Relaxed structures from a DFT study of these cases:
- methoxo(methyl)bis(methylcyclopentadienyl)hafnium adsorbed on a full inhibitor layer of butylphosphonic acid (bound by BuPO3H2 → PC4H10O3* + ½ H2; 5.4 per nm²) on bare W(110)
- the reaction [C4H10O3P]H* + Hf(MeCp)2Me(OMe) → [C4H10O3P]Hf(MeCp)2(OMe)* + CH4 (Hf(MeCp)2Me(OMe) = methoxo(methyl)bis(methylcyclopentadienyl)hafnium) at a full inhibitor layer of butylphosphonic acid (bound by BuPO3H2 → PC4H10O3* + ½ H2; 5.4 per nm²) on bare W(110)
- the reaction Hf(MeCp)2Me(OMe) → C14H19HfO* + H* (by C-H scission; Hf(MeCp)2Me(OMe) = methoxo(methyl)bis(methylcyclopentadienyl)hafnium) at a full inhibitor layer of butylphosphonic acid (bound by BuPO3H2 → PC4H10O3* + ½ H2; 5.4 per nm²) on bare W(110)
- the reaction Hf(MeCp)2Me(OMe) → Hf(MeCp)2(OMe)* + Me* (Hf(MeCp)2Me(OMe) = methoxo(methyl)bis(methylcyclopentadienyl)hafnium) at a full inhibitor layer of butylphosphonic acid (bound by BuPO3H2 → PC4H10O3* + ½ H2; 5.4 per nm²) on bare W(110)
- methoxo(methyl)bis(methylcyclopentadienyl)hafnium adsorbed on a full inhibitor layer of butylphosphonic acid (bound by BuPO3H2 → PC4H10O3* + ½ H2; 5.4 per nm²), less one molecule per cell, on bare W(110)
- the reaction [C4H10O3P]H* + Hf(MeCp)2Me(OMe) → [C4H10O3P]Hf(MeCp)2(OMe)* + CH4 (Hf(MeCp)2Me(OMe) = methoxo(methyl)bis(methylcyclopentadienyl)hafnium) at a full inhibitor layer of butylphosphonic acid (bound by BuPO3H2 → PC4H10O3* + ½ H2; 5.4 per nm²), less one molecule per cell, on bare W(110)
- the reaction Hf(MeCp)2Me(OMe) → C14H19HfO* + H* (by C-H scission; Hf(MeCp)2Me(OMe) = methoxo(methyl)bis(methylcyclopentadienyl)hafnium) at a full inhibitor layer of butylphosphonic acid (bound by BuPO3H2 → PC4H10O3* + ½ H2; 5.4 per nm²), less one molecule per cell, on bare W(110)
- the reaction Hf(MeCp)2Me(OMe) → Hf(MeCp)2(OMe)* + Me* (Hf(MeCp)2Me(OMe) = methoxo(methyl)bis(methylcyclopentadienyl)hafnium) at a full inhibitor layer of butylphosphonic acid (bound by BuPO3H2 → PC4H10O3* + ½ H2; 5.4 per nm²), less one molecule per cell, on bare W(110)

They can include metastable forms and reference structures, such as a clean host or a free molecule. Learned potentials proposed many of the starting structures, and made any amorphous part.

A slab (C42H90HfO22P7W84), relaxed in r2SCAN+rVV10 with the first 42 atoms held:
246
Lattice="12.9382 0 0 -5.9863 11.47 0 0 0 35" pbc="T T F"
W 3.862 0.273 6
W 11.586 0.819 6
W 6.373 1.365 6
W 1.159 1.912 6
W 8.883 2.458 6
W 3.669 3.004 6
W -1.545 3.55 6
W 6.179 4.096 6
W 0.965 4.643 6
W 8.69 5.189 6
W 3.476 5.735 6
W -1.738 6.281 6
W 5.986 6.827 6
W 0.772 7.374 6
W 8.497 7.92 6
W 3.283 8.466 6
W -1.931 9.012 6
W 5.793 9.558 6
W 0.579 10.104 6
W -4.635 10.651 6
W 3.09 11.197 6
W 0 0 8.235
W 7.724 0.546 8.235
W 2.51 1.092 8.235
W 10.235 1.639 8.235
W 5.021 2.185 8.235
W -0.193 2.731 8.235
W 7.531 3.277 8.235
W 2.317 3.823 8.235
W 10.042 4.37 8.235
W 4.828 4.916 8.235
W -0.386 5.462 8.235
W 7.338 6.008 8.235
W 2.124 6.554 8.235
W -3.09 7.101 8.235
W 4.635 7.647 8.235
W -0.579 8.193 8.235
W 7.145 8.739 8.235
W 1.931 9.285 8.235
W -3.283 9.832 8.235
W 4.441 10.378 8.235
W -0.772 10.924 8.235
W -1.54 3.548 10.436
W 3.861 0.284 10.467
W 11.587 0.826 10.471
W 6.374 1.367 10.475
W 1.154 1.909 10.475
W 8.895 2.462 10.46
W 3.665 3.015 10.482
W 6.183 4.1 10.48
W 0.971 4.64 10.48
W 8.691 5.19 10.475
W 3.481 5.738 10.483
W -1.729 6.283 10.456
W 5.981 6.82 10.485
W 0.786 7.393 10.466
W 8.489 7.906 10.46
W 3.286 8.46 10.477
W -1.936 9.016 10.453
W 5.786 9.553 10.49
W 0.572 10.101 10.459
W -4.647 10.651 10.463
W 3.079 11.184 10.459
W 7.732 0.551 12.624
W 10.239 1.636 12.571
W 10.063 4.367 12.642
W -0.4 5.453 12.557
W -3.052 7.114 12.648
W -3.312 9.811 12.589
W -0.785 10.927 12.636
W 0.005 0.029 12.681
W 2.537 1.065 12.661
W 5.045 2.197 12.677
W -0.215 2.73 12.705
W 7.567 3.268 12.655
W 2.33 3.833 12.654
W 4.842 4.916 12.734
W 7.378 5.999 12.691
W 2.063 6.569 12.678
W 4.605 7.62 12.691
W -0.587 8.187 12.672
W 7.126 8.723 12.684
W 1.937 9.329 12.679
W 4.442 10.378 12.659
O 5.19 2.228 14.805
O 4.981 5.044 14.838
O 7.624 5.99 14.837
O -3.002 7.095 14.847
O -0.479 8.174 14.802
O 7.031 8.844 14.831
O 1.843 9.293 14.79
O -0.965 10.934 14.823
O 6.893 11.414 14.805
O 2.763 0.85 14.884
O -0.175 2.688 14.854
O 7.591 3.176 14.884
O 9.759 4.556 14.949
O 1.629 6.773 14.933
O 4.523 7.53 14.887
O -3.253 9.829 14.905
O 4.757 10.098 15.01
H 2.731 2.606 15.069
O 2.281 3.493 15.059
H 9.06 3.844 15.052
H -2.901 8.922 15.095
H 4.415 9.162 15.116
H 6.546 0.054 15.222
O 7.251 0.751 15.288
P 9.049 5.972 15.339
P 0.964 8.158 15.297
P 6.353 10.107 15.325
P -2.39 11.126 15.319
P 6.569 2.196 15.429
H 0.866 5.65 15.453
P 0.809 3.423 15.7
P 4.687 6.246 15.714
O 0.424 4.89 16
H 2.611 6.259 15.971
O 3.383 6.013 16.567
H 6.597 7.212 16.678
C 5.904 6.446 17.03
H 1.237 1.585 17.091
H -1.879 4.937 17.077
H 6.476 5.52 17.057
C 9.113 5.883 17.136
C 0.952 8.295 17.102
C 6.46 10.152 17.115
C -2.319 11.103 17.119
H 11.734 0.716 17.207
C 6.27 2.506 17.175
H 6.017 3.571 17.225
H 2.278 9.982 17.166
C 0.994 2.633 17.292
H -1.915 8.983 17.346
H 7.525 10.297 17.33
H 5.338 1.983 17.41
H 8.461 5.047 17.415
H 3.078 8.439 17.376
H 0.051 8.86 17.364
H -1.316 11.449 17.393
H 2.959 0.372 17.502
H 0.834 7.291 17.523
H 6.186 9.172 17.515
H 8.661 6.785 17.557
H -3.594 9.411 17.557
H 3.008 3.294 17.723
C -2.425 5.646 17.704
H -1.847 6.577 17.666
C 2.187 9.008 17.657
H 4.575 10.997 17.728
H 0 2.64 17.753
C -2.575 9.746 17.773
C 5.639 11.256 17.774
H 8.286 2.642 17.971
H 7.537 1.07 18.168
C 7.335 2.148 18.204
C 2.018 3.327 18.192
H 1.769 4.392 18.258
C 5.339 6.763 18.411
H 4.726 7.67 18.374
H 4.658 5.963 18.721
H 9.945 4.137 19.113
H -0.463 4.345 19.139
C -2.488 5.111 19.132
C 12.049 0 19.223
H 0.168 0.298 19.245
H 7.08 7.771 19.183
C 2.157 9.189 19.174
C -2.374 9.855 19.276
H 11.245 2.005 19.411
H 1.329 9.862 19.443
H 7.054 6.05 19.506
C 6.419 6.944 19.472
H 3.075 9.708 19.478
H -1.342 10.176 19.471
H 2.485 1.718 19.556
C 6.859 2.545 19.6
C 2.085 2.739 19.597
H 6.711 3.632 19.63
H 2.774 7.159 19.618
H -3.015 10.663 19.646
H -1.959 7.788 19.749
H 5.866 2.109 19.766
C -1.113 4.961 19.764
H 9.821 5.762 19.75
H 1.046 7.43 19.811
H -3.672 8.206 19.814
H 6.004 10.515 19.761
H 10.152 0.731 19.942
C 11.198 1.042 19.929
H -0.62 5.931 19.873
H 1.071 2.649 20.006
C 2.029 7.884 19.953
C -2.664 8.572 20.031
H 3.956 3.69 20.146
C 2.935 3.593 20.528
H 8.778 2.581 20.616
H 2.518 4.601 20.608
H 7.935 1.037 20.721
C 7.793 2.122 20.721
H -1.164 4.502 20.754
C 5.824 7.213 20.847
H 5.222 8.126 20.841
H 11.515 1.202 20.962
H 2.161 8.043 21.025
H 4.695 0.398 21.122
H -2.59 8.722 21.11
H 5.168 6.393 21.153
H -0.128 9.313 21.417
H 2.993 3.163 21.529
H 6.597 7.325 21.609
H -3.845 11.158 21.583
H 7.396 2.409 21.697
C 4.121 0.625 22.007
C 2.773 0.266 22.243
H -1.526 7.083 22.234
H 8.103 9.168 22.487
C 0.021 9.389 22.485
H 1.054 11.353 22.71
H 8.8 7.562 22.768
H -0.154 6.303 23.013
C 4.576 1.352 23.134
C -0.931 7.061 23.147
C -4.332 8.538 23.234
C 0.665 10.456 23.167
H 5.559 1.775 23.267
C -0.317 8.389 23.434
C 2.388 0.754 23.514
H 0.326 1.297 23.687
O -3.152 9.114 23.68
Hf -1.771 10.453 23.87
H -1.578 6.741 23.965
H -5.337 11.073 24.046
C 1.044 0.614 24.15
C 3.512 1.422 24.06
H 7.914 8.382 24.069
C 0.659 10.156 24.539
C 0.046 8.883 24.702
H 3.544 1.893 25.03
H 1.087 0.851 25.213
H 1.039 10.78 25.333
H -0.118 8.377 25.642
C -2.011 10.773 26.087
H -3.021 11.124 26.324
H 4.673 0.028 26.519
H -1.864 9.83 26.622

A slab (C42H90HfO22P7W84), relaxed in r2SCAN+rVV10 with the first 42 atoms held:
246
Lattice="12.9382 0 0 -5.9863 11.47 0 0 0 35" pbc="T T F"
W 3.862 0.273 6
W 11.586 0.819 6
W 6.373 1.365 6
W 1.159 1.912 6
W 8.883 2.458 6
W 3.669 3.004 6
W -1.545 3.55 6
W 6.179 4.096 6
W 0.965 4.643 6
W 8.69 5.189 6
W 3.476 5.735 6
W -1.738 6.281 6
W 5.986 6.827 6
W 0.772 7.374 6
W 8.497 7.92 6
W 3.283 8.466 6
W -1.931 9.012 6
W 5.793 9.558 6
W 0.579 10.104 6
W -4.635 10.651 6
W 3.09 11.197 6
W 0 0 8.235
W 7.724 0.546 8.235
W 2.51 1.092 8.235
W 10.235 1.639 8.235
W 5.021 2.185 8.235
W -0.193 2.731 8.235
W 7.531 3.277 8.235
W 2.317 3.823 8.235
W 10.042 4.37 8.235
W 4.828 4.916 8.235
W -0.386 5.462 8.235
W 7.338 6.008 8.235
W 2.124 6.554 8.235
W -3.09 7.101 8.235
W 4.635 7.647 8.235
W -0.579 8.193 8.235
W 7.145 8.739 8.235
W 1.931 9.285 8.235
W -3.283 9.832 8.235
W 4.441 10.378 8.235
W -0.772 10.924 8.235
W -1.54 3.548 10.436
W 3.863 0.282 10.469
W 11.586 0.826 10.47
W 6.373 1.366 10.478
W 1.154 1.909 10.472
W 8.893 2.459 10.461
W 3.666 3.013 10.482
W 6.183 4.1 10.479
W 0.971 4.64 10.478
W 8.692 5.19 10.474
W 3.482 5.737 10.48
W -1.728 6.285 10.456
W 5.981 6.82 10.484
W 0.786 7.394 10.465
W 8.489 7.907 10.459
W 3.285 8.46 10.478
W -1.934 9.016 10.453
W 5.787 9.552 10.488
W 0.573 10.104 10.466
W -4.648 10.652 10.462
W 3.079 11.182 10.458
W 7.727 0.549 12.642
W 10.238 1.637 12.57
W 7.571 3.273 12.648
W 10.064 4.371 12.642
W -0.4 5.454 12.553
W -3.054 7.117 12.647
W -3.312 9.812 12.589
W -0.792 10.924 12.647
W 0.003 0.029 12.676
W 2.538 1.066 12.658
W 5.047 2.195 12.68
W -0.216 2.732 12.7
W 2.33 3.828 12.652
W 4.845 4.911 12.732
W 7.378 6 12.691
W 2.065 6.562 12.673
W 4.606 7.616 12.69
W -0.584 8.19 12.679
W 7.123 8.724 12.682
W 1.94 9.322 12.685
W 4.442 10.377 12.657
O 5.221 2.212 14.825
O -0.191 2.687 14.85
O 5.007 5.037 14.831
O 7.618 5.99 14.841
O -3.014 7.112 14.843
O -0.459 8.172 14.815
O 7.024 8.85 14.834
O 1.872 9.259 14.807
O 6.888 11.421 14.801
O 2.751 0.854 14.868
O 7.62 3.166 14.874
O 1.628 6.732 14.9
O 4.524 7.519 14.887
O -3.275 9.828 14.883
O -0.987 10.937 14.871
O 9.765 4.575 14.955
O 4.752 10.1 15.001
O 7.322 0.717 15.121
H 2.718 2.575 15.062
O 2.273 3.467 15.061
H 9.071 3.857 15.056
H -2.937 8.918 15.087
H 4.408 9.166 15.11
H 0.658 11.468 15.161
P 9.042 5.986 15.343
P 0.988 8.119 15.296
P 6.347 10.115 15.323
P -2.422 11.123 15.327
P 6.621 2.15 15.39
H 0.859 5.611 15.457
P 0.805 3.396 15.704
P 4.695 6.233 15.709
H 2.618 6.194 15.931
O 0.439 4.864 16.029
O 3.383 5.972 16.542
H 6.605 7.187 16.67
H -1.745 5.258 16.939
C 5.884 6.457 17.044
H 1.08 1.522 17.092
H 6.43 5.517 17.147
C 9.136 5.914 17.138
C 1.027 8.183 17.101
C 6.43 10.173 17.114
C -2.494 11.099 17.126
H 11.696 0.739 17.182
C 6.436 2.324 17.168
H 1.959 10.114 17.223
C 0.973 2.593 17.29
H 6.088 3.354 17.302
H 0.213 10.177 17.27
H 2.633 0.24 17.416
H 5.589 1.69 17.449
H 8.583 5.016 17.438
H 1.914 7.631 17.422
H -3.506 9.214 17.431
H 7.491 10.31 17.356
H 4.381 0.147 17.501
H 0.157 7.64 17.484
H -1.758 9.092 17.475
H 6.14 9.197 17.507
C -2.354 5.84 17.633
H -1.929 6.848 17.624
H 8.609 6.766 17.572
C 1.078 9.614 17.64
H 3.075 2.922 17.671
H 4.527 11.016 17.666
C 5.588 11.279 17.747
H 8.485 2.644 17.801
H 0.009 2.724 17.796
C -2.6 9.724 17.779
H 7.959 0.974 17.857
C 7.634 2 18.057
C 2.111 3.174 18.13
H 2.057 4.267 18.098
H 4.639 7.757 18.252
C 5.286 6.882 18.385
H -0.116 4.823 18.849
H 4.629 6.091 18.762
H 10.361 4.189 18.98
C -2.236 5.231 19.025
H 6.963 8.042 19.081
C 11.95 0.027 19.208
C 1.121 9.671 19.166
H 0.062 0.343 19.261
H 3.278 9.609 19.346
C -2.635 9.878 19.292
H 11.102 2.016 19.375
H 6.287 4.09 19.378
C 6.357 7.195 19.426
C 7.288 2.161 19.54
H 7.045 6.348 19.505
H 2.51 8.032 19.532
H 1.011 10.715 19.485
H 2.307 1.644 19.646
C 2.089 2.718 19.584
C -0.81 5.282 19.557
H 0.255 9.133 19.57
H -1.698 10.354 19.603
H -3.435 10.582 19.554
H -2.915 5.739 19.721
H -0.476 6.315 19.699
H 5.909 10.542 19.745
H 6.381 1.58 19.756
H 7.994 4.187 19.815
H -2.023 7.872 19.816
H -3.77 8.101 19.791
C 2.402 9.096 19.757
H 10.023 0.722 19.891
C 11.064 1.054 19.895
H 1.076 2.847 19.985
C 7.078 3.61 19.959
H 8.086 1.724 20.148
H 4.103 3.351 20.078
C -2.822 8.578 20.052
C 3.08 3.502 20.434
H 2.865 4.573 20.376
H -0.713 4.769 20.516
H 5.086 8.359 20.746
C 5.77 7.509 20.795
H 2.432 9.204 20.843
H 11.36 1.221 20.933
H 6.793 3.689 21.011
H 4.265 0.245 21.088
H -2.81 8.746 21.131
H 5.205 6.655 21.179
H 3.049 3.2 21.482
H 6.55 7.748 21.522
H -0.362 8.307 21.547
H 1.03 0.714 21.682
H -4.216 10.587 21.798
H 1.014 10.672 22.047
C 4.098 0.692 22.056
C 1.592 0.045 22.342
H 0.907 7.335 22.284
H 6.055 1.664 22.488
C 0.019 7.937 22.499
C 2.871 0.681 22.773
C 5.037 1.464 22.787
H -0.732 7.274 22.928
C 0.846 10.334 23.06
H -4.394 8.439 23.17
H -5.027 11.283 23.2
H -2.976 7.393 23.367
C 0.355 9.056 23.427
O -2.665 9.398 23.724
C -3.486 8.279 23.765
C 3.089 1.385 23.973
C 4.425 1.871 23.983
Hf -1.389 10.795 24.076
C 1.105 11.072 24.246
H 7.479 0.609 24.298
H 2.363 1.524 24.759
H 4.885 2.438 24.779
H -3.789 8.063 24.795
C 0.266 9.032 24.837
C 0.737 10.27 25.341
H -0.121 8.213 25.425
C -1.988 11.04 26.235
H -3.072 11.186 26.298
H 0.784 10.552 26.381
H 4.464 0.413 26.755
H -1.749 10.137 26.806

A slab (C28H70O21P7W84), relaxed in r2SCAN+rVV10 with the first 42 atoms held:
210
Lattice="12.9382 0 0 -5.9863 11.47 0 0 0 30" pbc="T T F"
W 3.862 0.273 6
W 11.586 0.819 6
W 6.373 1.365 6
W 1.159 1.912 6
W 8.883 2.458 6
W 3.669 3.004 6
W -1.545 3.55 6
W 6.179 4.096 6
W 0.965 4.643 6
W 8.69 5.189 6
W 3.476 5.735 6
W -1.738 6.281 6
W 5.986 6.827 6
W 0.772 7.374 6
W 8.497 7.92 6
W 3.283 8.466 6
W -1.931 9.012 6
W 5.793 9.558 6
W 0.579 10.104 6
W -4.635 10.651 6
W 3.09 11.197 6
W 0 0 8.235
W 7.724 0.546 8.235
W 2.51 1.092 8.235
W 10.235 1.639 8.235
W 5.021 2.185 8.235
W -0.193 2.731 8.235
W 7.531 3.277 8.235
W 2.317 3.823 8.235
W 10.042 4.37 8.235
W 4.828 4.916 8.235
W -0.386 5.462 8.235
W 7.338 6.008 8.235
W 2.124 6.554 8.235
W -3.09 7.101 8.235
W 4.635 7.647 8.235
W -0.579 8.193 8.235
W 7.145 8.739 8.235
W 1.931 9.285 8.235
W -3.283 9.832 8.235
W 4.441 10.378 8.235
W -0.772 10.924 8.235
W -1.541 3.549 10.436
W 3.863 0.282 10.47
W 11.586 0.826 10.469
W 6.373 1.366 10.479
W 1.154 1.91 10.473
W 8.893 2.459 10.461
W 3.665 3.013 10.483
W 6.183 4.099 10.479
W 0.971 4.64 10.478
W 8.692 5.19 10.473
W 3.482 5.736 10.48
W -1.728 6.285 10.455
W 5.981 6.82 10.484
W 0.786 7.394 10.465
W 8.489 7.908 10.459
W 3.285 8.459 10.478
W -1.934 9.016 10.454
W 5.786 9.552 10.487
W 0.573 10.104 10.467
W -4.648 10.653 10.462
W 3.079 11.182 10.457
W 7.727 0.549 12.642
W 10.238 1.637 12.569
W 7.571 3.274 12.648
W 10.063 4.373 12.642
W -0.4 5.455 12.552
W -3.055 7.117 12.643
W -3.312 9.813 12.591
W -0.792 10.924 12.649
W 0.003 0.031 12.676
W 2.538 1.064 12.659
W 5.047 2.194 12.683
W -0.217 2.734 12.7
W 2.331 3.827 12.653
W 4.845 4.911 12.734
W 7.377 6.001 12.691
W 2.066 6.56 12.674
W 4.606 7.615 12.69
W -0.584 8.19 12.679
W 7.122 8.725 12.679
W 1.942 9.322 12.684
W 4.442 10.377 12.655
O 5.226 2.209 14.83
O -0.199 2.704 14.848
O 5.008 5.037 14.834
O 7.615 5.995 14.842
O -3.016 7.12 14.838
O -0.458 8.173 14.813
O 7.025 8.851 14.83
O 1.875 9.258 14.801
O 6.885 11.423 14.801
O 2.752 0.848 14.874
O 7.623 3.167 14.872
O 1.624 6.729 14.905
O 4.52 7.519 14.889
O -3.275 9.822 14.881
O -0.989 10.936 14.89
O 9.763 4.582 14.957
O 4.749 10.099 14.993
O 7.332 0.714 15.102
H 2.716 2.564 15.057
O 2.273 3.457 15.058
H 9.069 3.865 15.057
H -2.941 8.908 15.08
H 4.405 9.165 15.105
H 0.671 11.463 15.156
P 9.04 5.994 15.341
P 0.989 8.12 15.295
P 6.344 10.114 15.317
P -2.426 11.115 15.34
P 6.63 2.144 15.384
H 0.863 5.604 15.476
P 0.809 3.39 15.708
P 4.692 6.232 15.71
H 2.615 6.191 15.935
O 0.463 4.856 16.061
O 3.381 5.968 16.544
H 6.603 7.184 16.673
H -1.728 5.325 16.898
H 1.007 1.48 17.042
C 9.142 5.932 17.134
C 5.875 6.464 17.05
C 1.026 8.208 17.098
C 6.418 10.166 17.106
C -2.545 11.089 17.141
H 11.658 0.724 17.179
C 6.467 2.291 17.166
H 6.413 5.522 17.174
H 1.934 10.15 17.207
H 0.188 10.195 17.175
C 0.98 2.549 17.274
H 6.036 3.287 17.319
H 2.535 0.182 17.38
H 8.595 5.033 17.441
H 1.925 7.682 17.431
H -3.42 9.128 17.372
H 7.476 10.312 17.357
H 4.275 0.198 17.548
H 5.687 1.582 17.463
H 3.111 2.737 17.532
H 0.167 7.653 17.488
H 6.135 9.186 17.491
C -2.342 5.87 17.617
H 8.61 6.783 17.565
H -1.937 6.885 17.643
H -1.688 9.16 17.627
C 1.039 9.654 17.601
H 4.501 10.983 17.641
H 8.516 2.744 17.71
C 5.557 11.258 17.736
H 8.086 1.052 17.838
H 0.05 2.73 17.825
C -2.61 9.72 17.814
C 7.712 2.064 18.018
C 2.197 3.01 18.075
H 2.209 4.104 18.132
H 4.614 7.784 18.223
C 5.264 6.913 18.378
H -0.075 4.831 18.767
H 4.605 6.128 18.762
H 10.408 4.169 18.906
C -2.198 5.212 18.984
H 6.93 8.091 19.077
C 1.014 9.762 19.123
C 11.9 0 19.201
H 0.005 0.331 19.269
H 6.295 4.121 19.336
C -2.852 9.862 19.313
H 2.209 1.328 19.419
H 11.007 1.969 19.365
C 6.321 7.249 19.426
H 3.162 9.703 19.394
H 0.895 10.815 19.4
C 7.413 2.254 19.507
C 2.239 2.422 19.479
C -0.764 5.257 19.499
H 7.009 6.405 19.531
H 0.131 9.241 19.513
H -3.801 10.392 19.467
H -3.661 7.879 19.62
H 2.381 8.138 19.614
H 4.384 2.541 19.703
H 8.009 4.322 19.71
H -2.868 5.687 19.708
H -0.442 6.288 19.672
H -2.072 10.503 19.745
H 5.866 10.509 19.729
H 6.555 1.626 19.776
C 2.268 9.21 19.79
H 9.959 0.65 19.88
C 10.991 1.007 19.886
C 7.132 3.698 19.898
H 1.337 2.724 20.024
H -1.938 8.004 19.955
C -2.892 8.529 20.041
H 8.255 1.885 20.098
C 3.484 2.855 20.237
H 3.529 3.943 20.334
H -0.654 4.712 20.439
H 5.011 8.42 20.701
C 5.712 7.585 20.781
H 11.28 1.182 20.924
H 2.251 9.368 20.87
H 6.884 3.784 20.958
H -3.108 8.656 21.104
H 3.523 2.427 21.241
H 5.158 6.731 21.179
H 6.478 7.858 21.51

A slab (C42H90HfO22P7W84), relaxed in r2SCAN+rVV10 with the first 42 atoms held:
246
Lattice="12.9382 0 0 -5.9863 11.47 0 0 0 35" pbc="T T F"
W 3.862 0.273 6
W 11.586 0.819 6
W 6.373 1.365 6
W 1.159 1.912 6
W 8.883 2.458 6
W 3.669 3.004 6
W -1.545 3.55 6
W 6.179 4.096 6
W 0.965 4.643 6
W 8.69 5.189 6
W 3.476 5.735 6
W -1.738 6.281 6
W 5.986 6.827 6
W 0.772 7.374 6
W 8.497 7.92 6
W 3.283 8.466 6
W -1.931 9.012 6
W 5.793 9.558 6
W 0.579 10.104 6
W -4.635 10.651 6
W 3.09 11.197 6
W 0 0 8.235
W 7.724 0.546 8.235
W 2.51 1.092 8.235
W 10.235 1.639 8.235
W 5.021 2.185 8.235
W -0.193 2.731 8.235
W 7.531 3.277 8.235
W 2.317 3.823 8.235
W 10.042 4.37 8.235
W 4.828 4.916 8.235
W -0.386 5.462 8.235
W 7.338 6.008 8.235
W 2.124 6.554 8.235
W -3.09 7.101 8.235
W 4.635 7.647 8.235
W -0.579 8.193 8.235
W 7.145 8.739 8.235
W 1.931 9.285 8.235
W -3.283 9.832 8.235
W 4.441 10.378 8.235
W -0.772 10.924 8.235
W -1.723 6.283 10.445
W 8.487 7.913 10.445
W -1.934 9.023 10.45
W 3.858 0.284 10.476
W 11.596 0.837 10.487
W 6.371 1.363 10.481
W 1.142 1.902 10.477
W 8.897 2.456 10.464
W 3.658 3.003 10.476
W -1.54 3.542 10.459
W 6.18 4.095 10.468
W 0.968 4.636 10.476
W 8.691 5.186 10.467
W 3.484 5.745 10.461
W 5.979 6.817 10.482
W 0.788 7.395 10.466
W 3.283 8.455 10.473
W 5.784 9.558 10.483
W 0.575 10.103 10.466
W -4.645 10.665 10.481
W 3.088 11.183 10.469
W 7.713 0.546 12.637
W 10.239 1.643 12.603
W 7.566 3.275 12.637
W 2.311 3.826 12.581
W 10.058 4.382 12.639
W -0.399 5.45 12.556
W -3.059 7.121 12.603
W -3.301 9.826 12.587
W 4.448 10.36 12.628
W 0.005 0.029 12.723
W 2.534 1.099 12.73
W 5.034 2.183 12.691
W 4.822 4.888 12.705
W 7.37 5.991 12.669
W 2.08 6.558 12.677
W 4.626 7.609 12.696
W -0.577 8.188 12.669
W 7.13 8.719 12.66
W 1.948 9.327 12.685
W -0.794 10.912 12.652
W -0.203 2.75 12.78
O -3.055 7.176 14.72
O 7.143 8.752 14.739
O 2.764 0.81 14.816
H 9.574 1.712 14.84
O 5.219 2.192 14.843
O 7.597 3.188 14.819
O 4.962 4.909 14.772
O 7.593 6.019 14.836
O -0.447 8.145 14.791
O 1.852 9.308 14.793
O 1.685 6.777 14.873
O 4.678 7.417 14.913
O -0.963 10.915 14.909
O 6.958 11.316 14.872
O -0.339 2.807 14.974
O 9.744 4.648 15.002
O -3.231 9.807 14.982
H 6.574 0.021 15.124
O 7.292 0.711 15.079
H 9.038 3.942 15.08
H -2.834 8.907 15.101
H 0.671 5.606 15.322
P 9.023 6.078 15.311
P 1.002 8.14 15.275
H 4.651 8.961 15.314
P 6.632 2.155 15.372
O 4.947 9.919 15.38
P 6.544 9.969 15.423
P -2.399 11.134 15.363
H 11.102 1.248 15.647
P 4.723 6.093 15.686
C 10.036 1.39 15.787
H 2.626 6.269 15.838
O -0.048 5.179 15.874
H 2.354 3.673 16.009
H 9.546 0.464 16.076
P -0.001 3.642 16.167
H -1.613 6.332 16.424
H 9.861 2.189 16.512
O 3.368 5.944 16.464
H 1.781 2.2 16.703
C 1.653 3.284 16.759
H 6.559 5.162 16.774
C 5.908 5.994 17.04
H 6.539 6.881 16.998
C 9.286 6.241 17.091
C 1.002 8.201 17.074
H 7.945 9.154 17.097
C 7.073 9.816 17.146
C -2.545 11.414 17.142
H 2.401 0.275 17.212
C 6.603 2.388 17.165
H -2.151 7.789 17.168
H 4.04 0.846 17.314
C -2.189 6.701 17.263
H 2.394 9.825 17.283
H 5.645 2.882 17.364
H 7.376 3.132 17.384
O -0.973 3.489 17.389
H 0.851 7.18 17.429
H 3.133 8.243 17.407
H 0.112 8.771 17.361
H 9.116 5.257 17.54
H 8.564 6.929 17.536
H -5.491 10.789 17.458
H 11.181 0.632 17.663
C 2.251 8.822 17.697
H 6.184 0.333 17.752
H 5.703 8.318 17.899
H 7.825 0.847 18.056
C 6.782 1.186 18.093
C 1.927 3.863 18.146
H 2.274 4.893 18.052
H -2.901 9.489 18.061
H 0.761 1.355 18.152
C 6.081 9.3 18.183
H 5.202 9.944 18.222
C -2.307 10.389 18.247
H -0.442 6.035 18.321
H -1.258 10.076 18.278
H 4.665 4.899 18.41
C 5.315 5.776 18.427
H 3.897 3.084 18.491
C -1.485 6.265 18.541
C 11.613 0.788 18.638
H 1.004 3.928 18.732
H 4.668 6.614 18.699
C 0.007 1.172 18.897
H -1.945 5.324 18.857
H 2.617 2.007 18.958
C 2.913 3.056 18.968
H 7.092 4.812 19.11
H 8.87 3.037 19.181
C 2.158 8.894 19.219
Hf -1.336 3.101 19.375
C 6.391 1.567 19.52
H 5.34 1.872 19.519
C 6.411 5.591 19.462
H 7.013 6.504 19.508
H -0.987 8.132 19.475
H 7.569 8.508 19.512
H 1.276 9.482 19.49
H -3.746 11.382 19.461
H 9.193 5.67 19.639
H 2.946 6.917 19.649
C 6.737 9.224 19.559
H 3.024 9.449 19.596
C -2.725 11.012 19.583
H 1.19 6.986 19.656
C -1.575 7.238 19.692
H 3.881 0.425 19.758
H 6.951 2.456 19.824
H 7.193 10.191 19.79
C 10.944 0.715 19.876
C 2.093 7.541 19.92
H -2.604 7.556 19.859
H 9.909 0.434 20.006
C 9.39 3.459 20.046
C 0.156 1.32 20.297
H 0.026 11.051 20.302
C 2.989 3.549 20.403
H 3.311 4.589 20.448
C 9.297 4.878 20.358
H 5.229 7.928 20.432
C 6.601 0.467 20.545
H 7.648 0.158 20.587
H -1.206 6.802 20.622
O -0.5 4.219 20.667
C 5.778 8.838 20.675
H -3.403 9.306 20.743
H 1.061 1.603 20.814
H 5.045 9.63 20.843
C -2.693 10.131 20.822
C 11.863 1.021 20.917
H 2.004 3.501 20.866
H 5.54 4.203 20.874
C 5.928 5.221 20.857
H 3.68 2.956 21.008
H 2.097 7.662 21.006
H -1.707 9.704 21.01
H 5.13 5.885 21.2
C 9.32 2.806 21.348
H 6.312 0.798 21.544
H 9.253 1.746 21.517
H 6.747 5.27 21.574
H 6.305 8.667 21.618
C 9.299 5.061 21.718
H -2.972 10.718 21.701
H 8.832 7.151 21.791
H 0.603 5.376 21.945
C -0.097 4.535 21.965
C 9.318 3.765 22.329
C 11.641 0.947 22.394
H 0.398 3.682 22.445
C 9.233 6.367 22.439
H 10.742 0.377 22.628
H -0.975 4.807 22.561
H 11.529 1.932 22.85
H -2.723 6.707 22.785
H 12.487 0.445 22.869
H 8.589 6.299 23.32
H 9.314 3.579 23.396
